Relaxed point defects in MoWO6 (P21)

Each is one defect in a periodic cell, named by the atoms that it adds and removes. Nearby atoms may have rearranged, and its site needn't be the most stable one. Unless it was free, the lattice is the bulk crystal's, which may come from another functional.

One interstitial Cu atom (CuMo8O48W8), relaxed in r2SCAN with the lattice free:
65
Lattice="-7.3793 -7.3972 -0.073 -7.3816 7.3994 -0.0729 -7.304 0.0011 -7.7991" pbc="T T T"
O -18.07 -1.887 -7.684
O -14.998 5.59 -7.653
Mo -14.525 -7.215 -7.583
O -10.664 -1.889 -7.554
O -15.024 -1.807 -7.598
O -20.192 -0.247 -7.562
Mo -14.568 0.199 -7.551
Mo -11.121 -3.895 -7.517
O -12.839 -3.425 -7.479
O -12.851 -0.271 -7.479
Mo -11.163 3.518 -7.55
O -12.88 3.95 -7.49
O -15.004 -3.948 -5.971
O -18.052 0.269 -6.019
O -15.049 3.434 -5.989
O -10.717 0.252 -5.928
O -14.988 0.378 -5.882
O -10.751 3.368 -5.861
O -10.734 -4.074 -5.84
O -7.591 0.333 -5.83
W -14.724 -3.623 -4.274
O -11.192 -1.894 -4.276
O -14.561 -1.802 -4.309
O -7.174 -1.824 -4.264
W -18.386 -0.044 -4.344
O -12.888 3.483 -4.265
W -14.748 3.748 -4.308
O -11.199 5.525 -4.304
O -12.876 -3.907 -4.221
W -11.03 -0.073 -4.238
O -12.879 0.21 -4.222
O -5.486 0.218 -4.191
W -11.045 -3.768 -3.655
O -9.187 -3.493 -3.658
O -16.578 -0.203 -3.731
O -9.188 -0.206 -3.687
W -14.721 0.072 -3.691
W -7.34 0.072 -3.687
W -11.045 3.629 -3.723
O -9.197 3.907 -3.687
O -10.875 -5.598 -3.605
O -10.877 1.816 -3.625
O -14.892 1.902 -3.645
O -7.51 1.885 -3.592
O -11.315 -0.341 -2.067
O -11.367 -3.452 -1.974
O -6.975 -3.244 -1.964
O -6.964 -0.353 -1.992
O -14.432 -0.244 -2.004
O -7.102 4.042 -2.025
O -11.454 4.054 -2.036
Cu -5.519 -1.849 -1.944
O -4.062 -0.455 -1.935
O -9.182 0.244 -0.462
O -9.267 3.457 -0.462
O -9.242 -3.954 -0.449
Mo -10.912 -0.183 -0.389
O -1.825 0.256 -0.376
Mo -7.539 3.884 -0.356
O -7.066 -5.503 -0.269
Mo -7.538 -3.515 -0.287
O -11.371 1.812 -0.33
O -7.081 1.889 -0.287
Mo -3.532 -0.183 -0.247
O -4.005 1.805 -0.239
